Relaxed crystal structures

CoAuF8 (C2/m), relaxed in r2SCAN+U:
{"group": "C2/m", "cell": {"a": 9.785, "b": 5.638, "c": 4.754, "beta": 91.74}, "sites": [["Co", "2a", 0, 0, 0], ["Au", "2d", 0, 0.5, 0.5], ["F", "4i", 0.1521, 0, 0.1933], ["F", "4i", 0.3469, 0, 0.7374], ["F", "8j", 0.0822, 0.2567, 0.7345]]}

AgCoF8 (C2/m), relaxed in r2SCAN+U:
{"group": "C2/m", "cell": {"a": 9.769, "b": 5.597, "c": 4.723, "beta": 92.47}, "sites": [["Co", "2a", 0, 0, 0], ["Ag", "2d", 0, 0.5, 0.5], ["F", "4i", 0.1455, 0, 0.2018], ["F", "4i", 0.3355, 0, 0.6906], ["F", "8j", 0.0771, 0.2407, 0.7651]]}

HgCoF8 (C2/m), relaxed in r2SCAN+U:
{"group": "C2/m", "cell": {"a": 9.748, "b": 5.802, "c": 4.854, "beta": 92.51}, "sites": [["Co", "2a", 0, 0, 0], ["Hg", "2d", 0, 0.5, 0.5], ["F", "4i", 0.1451, 0, 0.2025], ["F", "4i", 0.3308, 0, 0.6828], ["F", "8j", 0.0778, 0.231, 0.7753]]}
